Relaxed structures: P63/mmc AuSn(10-11) on Fm-3m Cu(111)

3 cells of AuSn(10-11) on 15 of Cu(111), with [01-1-1] along [3-41]; the film is strained by −2.6% and −2.9% in the plane and +4.1% along its normal. The learned potential PET-MAD placed the film on the substrate, for up to three pairs of terminations. DFT then relaxed up to 6 Å on each side of the interface, with the rest of the substrate held and the rest of the film rigid, and the same atoms of each slab alone.

The interface (24 Au, 90 Cu and 24 Sn atoms), relaxed in r2SCAN+rVV10:
138
Lattice="-2.5239 8.7432 0 -8.8338 -2.1858 0 0 0 38.4" pbc="T T F"
Cu -7.571 -1.462 7.47
Cu -8.833 0.724 7.47
Cu -6.309 0.724 7.47
Cu -3.785 0.724 7.47
Cu -1.261 0.724 7.47
Cu -10.095 2.909 7.47
Cu -7.571 2.909 7.47
Cu -5.047 2.909 7.47
Cu -2.523 2.909 7.47
Cu -8.833 5.095 7.47
Cu -6.309 5.095 7.47
Cu -3.785 5.095 7.47
Cu -7.571 7.281 7.47
Cu -5.047 7.281 7.47
Cu -2.523 7.281 7.47
Cu -8.834 -0.734 9.498
Cu -6.31 -0.734 9.498
Cu -3.786 -0.734 9.498
Cu -7.572 1.452 9.498
Cu -5.048 1.452 9.498
Cu -2.524 1.452 9.498
Cu -8.834 3.638 9.498
Cu -6.31 3.638 9.498
Cu -3.786 3.638 9.498
Cu -1.262 3.638 9.498
Cu -10.096 5.823 9.498
Cu -7.572 5.824 9.498
Cu -5.048 5.824 9.498
Cu -2.524 5.824 9.498
Cu -3.786 8.009 9.498
Cu -8.829 -2.184 11.531
Cu -7.567 0.002 11.531
Cu -5.043 0.002 11.531
Cu -2.519 0.002 11.531
Cu -8.829 2.188 11.531
Cu -6.305 2.188 11.531
Cu -3.781 2.188 11.531
Cu -1.257 2.188 11.531
Cu -10.091 4.374 11.531
Cu -7.567 4.374 11.531
Cu -5.043 4.374 11.531
Cu -2.519 4.374 11.531
Cu -8.829 6.559 11.531
Cu -6.305 6.559 11.531
Cu -3.781 6.559 11.531
Cu -7.563 -1.458 13.567
Cu -8.821 0.73 13.584
Cu -6.304 0.731 13.574
Cu -3.781 0.731 13.578
Cu -1.255 0.724 13.586
Cu -10.086 2.914 13.58
Cu -7.56 2.913 13.591
Cu -5.043 2.916 13.575
Cu -2.509 2.915 13.582
Cu -8.824 5.1 13.58
Cu -6.3 5.097 13.584
Cu -3.776 5.1 13.567
Cu -7.56 7.281 13.582
Cu -5.036 7.29 13.586
Cu -2.52 7.289 13.58
Cu -8.826 -0.736 15.615
Cu -6.3 -0.732 15.604
Cu -3.767 -0.724 15.622
Cu -2.512 1.448 15.622
Cu -7.554 1.455 15.646
Cu -5.045 1.46 15.614
Cu -8.803 3.631 15.622
Cu -6.293 3.638 15.649
Cu -3.773 3.646 15.605
Cu -1.243 3.649 15.632
Cu -10.082 5.841 15.609
Cu -7.563 5.818 15.632
Cu -5.033 5.834 15.615
Cu -2.522 5.819 15.609
Cu -3.764 8.008 15.659
Cu -7.562 -0.029 17.649
Cu -5.049 0.034 17.631
Cu -3.812 2.178 17.627
Cu -10.104 4.384 17.565
Cu -8.821 -2.183 17.704
Cu -2.515 0.001 17.71
Cu -8.816 2.176 17.723
Cu -6.318 2.197 17.713
Cu -1.234 2.177 17.657
Cu -7.552 4.37 17.724
Cu -5.012 4.388 17.655
Cu -2.508 4.366 17.679
Cu -6.283 6.548 17.654
Cu -8.818 6.556 17.678
Cu -3.776 6.551 17.702
Sn -2.579 2.48 19.871
Sn -9.308 3.889 19.885
Sn -7.247 7.517 19.869
Au -5.328 1.594 20.041
Au -3.369 5.276 20.041
Au -10.053 6.796 20.045
Sn -3.807 8.008 20.034
Sn -8.004 0.811 20.078
Sn -5.989 4.299 20.076
Au -3.284 0.413 21.64
Au -1.239 4.097 21.677
Au -7.971 5.542 21.675
Sn -5.435 1.655 22.911
Sn -3.382 5.328 22.91
Sn -10.11 6.782 22.912
Au -8.082 0.772 23.235
Au -5.996 4.388 23.239
Au -3.897 8.054 23.279
Sn -1.888 2.045 23.549
Sn -6.522 7.132 23.549
Sn -8.626 3.497 23.56
Au -6.127 -0.375 24.837
Au -4.023 3.268 24.837
Au -10.754 4.725 24.837
Sn -8.24 0.847 26.17
Sn -6.137 4.49 26.17
Sn -4.033 8.133 26.17
Au -2.047 2.13 26.446
Au -8.777 3.587 26.446
Au -6.674 7.23 26.446
Sn -4.697 1.231 26.727
Sn -2.594 4.874 26.727
Sn -9.324 6.331 26.727
Au -8.897 -1.202 28.099
Au -6.794 2.441 28.099
Au -4.69 6.084 28.099
Sn -2.216 2.23 29.319
Sn -8.947 3.688 29.319
Sn -6.844 7.331 29.319
Au -4.813 1.303 29.699
Au -2.709 4.947 29.699
Au -9.44 6.404 29.699
Sn -7.318 0.321 30.121
Sn -5.214 3.963 30.121
Sn -3.111 7.606 30.121
Au -2.717 0.087 30.99
Au -9.448 1.544 30.99
Au -7.345 5.188 30.99

The strained slab of P63/mmc AuSn(10-11) alone (24 Au and 24 Sn atoms), relaxed in r2SCAN+rVV10:
48
Lattice="-2.5239 8.7432 0 -8.8338 -2.1858 0 0 0 25.6" pbc="T T F"
Sn -4.92 -1.08 7.137
Sn -2.817 2.563 7.137
Sn -9.547 4.021 7.137
Au -5.503 1.685 7.65
Au -3.4 5.328 7.65
Au -10.13 6.785 7.65
Sn -7.984 0.689 7.682
Sn -5.881 4.332 7.682
Sn -3.778 7.975 7.682
Au -3.338 0.437 8.986
Au -1.235 4.08 8.986
Au -7.966 5.537 8.986
Sn -5.41 1.631 10.449
Sn -3.306 5.274 10.449
Sn -10.037 6.731 10.449
Au -8.069 0.738 10.617
Au -5.966 4.381 10.617
Au -3.863 8.024 10.617
Sn -1.905 2.037 10.874
Sn -8.636 3.494 10.874
Sn -6.532 7.137 10.874
Au -6.112 -0.393 12.277
Au -4.009 3.25 12.277
Au -10.739 4.707 12.277
Sn -8.226 0.829 13.61
Sn -6.122 4.473 13.61
Sn -4.019 8.116 13.61
Au -2.032 2.112 13.886
Au -8.763 3.569 13.886
Au -6.66 7.212 13.886
Sn -4.682 1.213 14.166
Sn -2.579 4.856 14.166
Sn -9.31 6.313 14.166
Au -8.882 -1.22 15.539
Au -6.779 2.423 15.539
Au -4.676 6.066 15.539
Sn -2.202 2.212 16.759
Sn -8.932 3.67 16.759
Sn -6.829 7.313 16.759
Au -4.798 1.286 17.139
Au -2.695 4.929 17.139
Au -9.425 6.386 17.139
Sn -7.303 0.303 17.561
Sn -5.2 3.946 17.561
Sn -3.097 7.589 17.561
Au -2.703 0.069 18.43
Au -9.433 1.527 18.43
Au -7.33 5.17 18.43

The interface (24 Au, 90 Cu and 24 Sn atoms), relaxed in r2SCAN+rVV10:
138
Lattice="-2.5239 8.7432 0 -8.8338 -2.1858 0 0 0 38.4" pbc="T T F"
Cu -7.571 -1.462 7.541
Cu -8.833 0.724 7.541
Cu -6.309 0.724 7.541
Cu -3.785 0.724 7.541
Cu -1.261 0.724 7.541
Cu -10.095 2.909 7.541
Cu -7.571 2.909 7.541
Cu -5.047 2.909 7.541
Cu -2.523 2.909 7.541
Cu -8.833 5.095 7.541
Cu -6.309 5.095 7.541
Cu -3.785 5.095 7.541
Cu -7.571 7.281 7.541
Cu -5.047 7.281 7.541
Cu -2.523 7.281 7.541
Cu -8.834 -0.734 9.568
Cu -6.31 -0.734 9.568
Cu -3.786 -0.734 9.568
Cu -7.572 1.452 9.568
Cu -5.048 1.452 9.568
Cu -2.524 1.452 9.568
Cu -8.834 3.638 9.568
Cu -6.31 3.638 9.568
Cu -3.786 3.638 9.568
Cu -1.262 3.638 9.568
Cu -10.096 5.823 9.568
Cu -7.572 5.824 9.568
Cu -5.048 5.824 9.568
Cu -2.524 5.824 9.568
Cu -3.786 8.009 9.568
Cu -8.829 -2.184 11.601
Cu -7.567 0.002 11.601
Cu -5.043 0.002 11.601
Cu -2.519 0.002 11.601
Cu -8.829 2.188 11.601
Cu -6.305 2.188 11.601
Cu -3.781 2.188 11.601
Cu -1.257 2.188 11.601
Cu -10.091 4.374 11.601
Cu -7.567 4.374 11.601
Cu -5.043 4.374 11.601
Cu -2.519 4.374 11.601
Cu -8.829 6.559 11.601
Cu -6.305 6.559 11.601
Cu -3.781 6.559 11.601
Cu -6.309 0.734 13.649
Cu -7.571 2.914 13.649
Cu -5.056 2.913 13.641
Cu -2.515 2.913 13.63
Cu -3.784 5.119 13.646
Cu -7.571 -1.455 13.659
Cu -8.822 0.724 13.653
Cu -3.781 0.732 13.658
Cu -1.247 0.726 13.659
Cu -10.093 2.919 13.662
Cu -8.831 5.104 13.651
Cu -6.303 5.104 13.664
Cu -7.567 7.29 13.651
Cu -5.04 7.296 13.651
Cu -2.523 7.29 13.654
Cu -3.786 3.648 15.623
Cu -8.833 -0.725 15.736
Cu -6.311 -0.718 15.686
Cu -3.784 -0.732 15.702
Cu -7.555 1.458 15.711
Cu -5.056 1.456 15.694
Cu -2.498 1.455 15.682
Cu -6.328 3.63 15.698
Cu -1.247 3.629 15.681
Cu -8.827 3.657 15.702
Cu -10.102 5.828 15.699
Cu -7.566 5.831 15.706
Cu -2.522 5.849 15.708
Cu -5.039 5.867 15.707
Cu -3.769 8.005 15.728
Cu -3.778 2.23 17.641
Cu -5.025 4.372 17.62
Cu -2.563 4.351 17.637
Cu -5.058 -0.02 17.734
Cu -2.497 -0.029 17.707
Cu -8.797 2.189 17.693
Cu -8.88 6.59 17.681
Cu -7.569 0.016 17.764
Cu 0 0.001 17.796
Cu -1.282 2.205 17.81
Cu -10.077 4.386 17.772
Cu -7.555 4.372 17.785
Cu -6.314 6.556 17.794
Cu -6.265 2.189 17.856
Cu -3.766 6.526 17.888
Au -3.707 0.886 19.764
Au -10.215 2.666 19.78
Au -7.896 5.954 19.909
Au -7.706 -1.295 20.099
Sn -7.867 1.427 20.105
Sn -5.6 4.708 20.061
Sn -3.877 8.406 20.159
Au -5.499 2.3 21.235
Au -3.442 5.917 21.158
Sn -2.795 3.041 21.306
Sn -5.316 -0.535 21.461
Sn -9.751 4.796 21.497
Au -0.716 1.516 22.275
Au -7.809 3.01 22.501
Au -5.687 6.703 22.459
Sn -7.68 -1.769 23.916
Sn -3.503 5.524 23.946
Sn -5.591 1.912 23.987
Au -4.985 -0.888 24.248
Au -2.896 2.744 24.157
Sn -2.329 0.057 24.342
Au -9.612 4.161 24.293
Sn -9.139 1.388 24.39
Sn -7.003 5.111 24.448
Au -7.002 0.282 25.785
Au -4.898 3.925 25.785
Au -2.795 7.568 25.785
Sn -4.892 -0.933 27.152
Sn -2.788 2.71 27.152
Sn -9.519 4.167 27.152
Au -2.239 -0.035 27.442
Au -8.97 1.422 27.442
Au -6.867 5.065 27.442
Sn -8.456 -1.304 27.657
Sn -6.353 2.339 27.657
Sn -4.249 5.982 27.657
Au -4.272 1.137 29.017
Au -2.169 4.78 29.017
Au -8.9 6.237 29.017
Sn -2.198 -0.052 30.431
Sn -8.928 1.405 30.431
Sn -6.825 5.048 30.431
Au -8.523 -1.258 30.51
Au -6.42 2.385 30.51
Au -4.317 6.028 30.51
Sn -5.796 -0.406 30.892
Sn -3.693 3.237 30.892
Sn -10.423 4.694 30.892

The strained slab of P63/mmc AuSn(10-11) alone (24 Au and 24 Sn atoms), relaxed in r2SCAN+rVV10:
48
Lattice="-2.5239 8.7432 0 -8.8338 -2.1858 0 0 0 25.6" pbc="T T F"
Au -3.663 0.792 7.199
Au -1.56 4.435 7.199
Au -8.29 5.892 7.199
Sn -8.239 1.005 8.003
Sn -6.135 4.648 8.003
Sn -4.032 8.291 8.003
Au -7.847 -1.649 8.579
Au -5.744 1.994 8.579
Au -3.641 5.637 8.579
Sn -5.242 -0.725 8.787
Sn -3.139 2.918 8.787
Sn -9.869 4.375 8.787
Au -1.033 1.7 10.055
Au -7.764 3.157 10.055
Au -5.661 6.8 10.055
Sn -7.754 -1.708 11.465
Sn -5.651 1.935 11.465
Sn -3.547 5.578 11.465
Au -5.072 -0.826 11.741
Au -2.969 2.817 11.741
Au -9.699 4.274 11.741
Sn -2.419 0.071 11.952
Sn -9.15 1.528 11.952
Sn -7.046 5.171 11.952
Au -7.051 0.313 13.32
Au -4.948 3.956 13.32
Au -2.845 7.599 13.32
Sn -4.941 -0.902 14.687
Sn -2.838 2.741 14.687
Sn -9.568 4.198 14.687
Au -2.289 -0.004 14.977
Au -9.019 1.453 14.977
Au -6.916 5.096 14.977
Sn -8.505 -1.273 15.193
Sn -6.402 2.37 15.193
Sn -4.299 6.013 15.193
Au -4.322 1.168 16.552
Au -2.219 4.811 16.552
Au -8.949 6.268 16.552
Au -8.573 -1.226 18.045
Sn -2.247 -0.021 17.966
Sn -8.978 1.437 17.966
Au -6.47 2.417 18.045
Sn -6.874 5.08 17.966
Au -4.366 6.06 18.045
Sn -5.845 -0.375 18.428
Sn -3.742 3.268 18.428
Sn -10.473 4.725 18.428
